Relaxed surfaces of MnAg3 (Pm-3m)

Miller indices refer to the conventional cell with roughly a = 4.1 Å. A slab's termination, or an adsorbate's site, needn't be the most stable one. Unless it was free, the lattice is the bulk crystal's, which may come from another functional.

A (111) slab (30 Ag and 10 Mn atoms), relaxed in r2SCAN:
40
Lattice="5.7839 0 0 0 10.018 0 0 0 23.845" pbc="T T F"
Ag 1.437 2.494 7.234
Ag 4.346 2.494 7.234
Ag 0 4.981 7.23
Mn 2.892 4.984 7.247
Ag 1.454 7.503 7.234
Ag 4.329 7.503 7.234
Mn 0 9.993 7.247
Ag 2.892 9.99 7.23
Mn 0 3.331 9.546
Mn 2.892 8.34 9.546
Ag 1.447 0.825 9.587
Ag 4.337 0.825 9.587
Ag 2.892 3.325 9.594
Ag 1.445 5.834 9.587
Ag 4.338 5.834 9.587
Ag 0 8.334 9.594
Ag 0 1.67 11.923
Mn 2.892 1.67 11.923
Ag 1.446 4.174 11.923
Ag 4.338 4.174 11.923
Mn 0 6.679 11.923
Ag 2.892 6.679 11.923
Ag 1.446 9.183 11.923
Ag 4.338 9.183 11.923
Mn 0 0.009 14.299
Ag 2.892 0.015 14.251
Ag 1.447 2.515 14.258
Ag 4.337 2.515 14.258
Ag 0 5.024 14.251
Mn 2.892 5.018 14.299
Ag 1.445 7.524 14.258
Ag 4.338 7.524 14.258
Ag 1.437 0.845 16.611
Ag 4.346 0.845 16.611
Mn 0 3.364 16.598
Ag 2.892 3.368 16.615
Ag 1.454 5.854 16.611
Ag 4.329 5.854 16.611
Ag 0 8.376 16.615
Mn 2.892 8.373 16.598

A (100) slab (12 Ag and 4 Mn atoms, net moment 0.2 μB), relaxed in r2SCAN with the first 8 atoms held:
16
Lattice="4.0898 0 0 0 4.0898 0 0 0 28.7144" pbc="T T F"
Ag 2.045 0 11.29
Ag 0 2.045 11.29
Mn 0 0 13.335
Ag 2.045 2.045 13.335
Ag 2.045 0 15.38
Ag 0 2.045 15.38
Mn 0 0 17.425
Ag 2.045 2.045 17.425
Ag 2.045 0 7.259
Ag 0 2.045 7.259
Mn 0 0 9.225
Ag 2.045 2.045 9.261
Ag 2.045 0 19.458
Ag 0 2.045 19.458
Mn 0 0 21.492
Ag 2.045 2.045 21.459

A (221) slab (48 Ag and 16 Mn atoms, net moment 0.2 μB), relaxed in r2SCAN:
64
Lattice="5.7839 0 0 0 17.3516 0 0 0 25.3062" pbc="T T F"
Ag 2.892 3.744 7.372
Mn 0 3.755 7.4
Ag 1.449 1.387 7.936
Ag 4.335 1.387 7.936
Ag 1.421 10.105 8
Ag 4.363 10.105 8
Mn 0 7.738 8.586
Ag 2.892 7.718 8.589
Ag 0 16.36 8.593
Mn 2.892 16.368 8.619
Ag 1.437 5.363 9.181
Ag 4.346 5.363 9.181
Ag 1.44 13.996 9.228
Ag 4.344 13.996 9.228
Mn 2.892 2.901 9.945
Mn 0 11.612 9.906
Ag 2.892 11.631 9.892
Ag 0 2.894 10.019
Ag 1.446 0.481 10.646
Ag 4.338 0.481 10.646
Ag 1.458 9.174 10.668
Ag 4.326 9.174 10.668
Mn 0 15.404 11.25
Mn 2.892 6.747 11.273
Ag 0 6.755 11.286
Ag 2.892 15.416 11.328
Ag 1.451 4.367 11.955
Ag 4.333 4.367 11.955
Ag 1.45 13.013 11.968
Ag 4.334 13.013 11.968
Mn 2.892 10.618 12.634
Mn 0 1.914 12.673
Ag 2.892 1.932 12.655
Ag 0 10.6 12.651
Ag 1.442 16.87 13.338
Ag 4.342 16.87 13.338
Ag 1.441 8.164 13.351
Ag 4.343 8.164 13.351
Mn 0 5.785 14.033
Ag 2.892 5.777 14.02
Ag 0 14.467 13.978
Mn 2.892 14.479 14.056
Ag 1.434 3.358 14.638
Ag 4.35 3.358 14.638
Ag 1.446 12.051 14.66
Ag 4.338 12.051 14.66
Ag 2.892 9.638 15.288
Ag 0 0.901 15.415
Mn 2.892 0.92 15.4
Mn 0 9.631 15.361
Ag 1.454 7.169 16.125
Ag 4.329 7.169 16.125
Ag 1.452 15.888 16.078
Ag 4.332 15.888 16.078
Ag 0 4.814 16.717
Mn 2.892 4.794 16.721
Mn 0 13.515 16.687
Ag 2.892 13.523 16.714
Ag 1.471 2.426 17.307
Ag 4.313 2.426 17.307
Ag 1.443 11.145 17.37
Ag 4.341 11.145 17.37
Ag 0 8.788 17.934
Mn 2.892 8.776 17.907

A (211) slab (42 Ag and 14 Mn atoms), relaxed in r2SCAN with the first 24 atoms held:
56
Lattice="9.1451 0 0 -1.829 8.9603 0 0 0 25.2528" pbc="T T F"
Ag 4.573 1.867 10.539
Ag 6.402 4.107 10.539
Ag -0.915 6.347 10.539
Ag 0.915 8.587 10.539
Ag 0 0 11.374
Mn 1.829 2.24 11.374
Ag 3.658 4.48 11.374
Mn 5.487 6.72 11.374
Ag 6.402 0.373 12.209
Ag 8.231 2.613 12.209
Ag 0.915 4.854 12.209
Ag 2.744 7.094 12.209
Ag 3.658 0.747 13.044
Mn 5.487 2.987 13.044
Ag 7.316 5.227 13.044
Mn 0 7.467 13.044
Ag 0.915 1.12 13.879
Ag 2.744 3.36 13.879
Ag 4.573 5.6 13.879
Ag 6.402 7.84 13.879
Ag 7.316 1.493 14.713
Mn 0 3.733 14.713
Ag 1.829 5.974 14.713
Mn 3.658 8.214 14.713
Ag 6.379 0.409 7.358
Ag 8.184 2.624 7.358
Ag 0.892 4.889 7.358
Ag 2.697 7.104 7.358
Ag 5.473 2.991 8.037
Ag -0.014 7.471 8.037
Mn 3.655 0.735 8.077
Mn 7.313 5.215 8.077
Ag 0.936 1.097 8.831
Ag 2.761 3.333 8.836
Ag 4.594 5.577 8.831
Ag 6.419 7.814 8.836
Mn 7.328 1.482 9.738
Mn 1.841 5.963 9.738
Ag 0.044 3.694 9.75
Ag 3.702 8.174 9.75
Ag 4.551 1.891 15.498
Ag 6.379 4.127 15.496
Ag -0.937 6.371 15.498
Ag 0.892 8.607 15.496
Ag 1.835 2.245 16.436
Ag 5.493 6.726 16.436
Mn 3.678 4.474 16.453
Mn -1.809 8.955 16.453
Ag 6.428 0.335 17.181
Ag 8.282 2.599 17.179
Ag 0.941 4.816 17.181
Ag 2.795 7.08 17.179
Mn 3.703 0.711 17.878
Ag 5.559 2.93 17.903
Mn 7.361 5.191 17.878
Ag 0.072 7.411 17.903
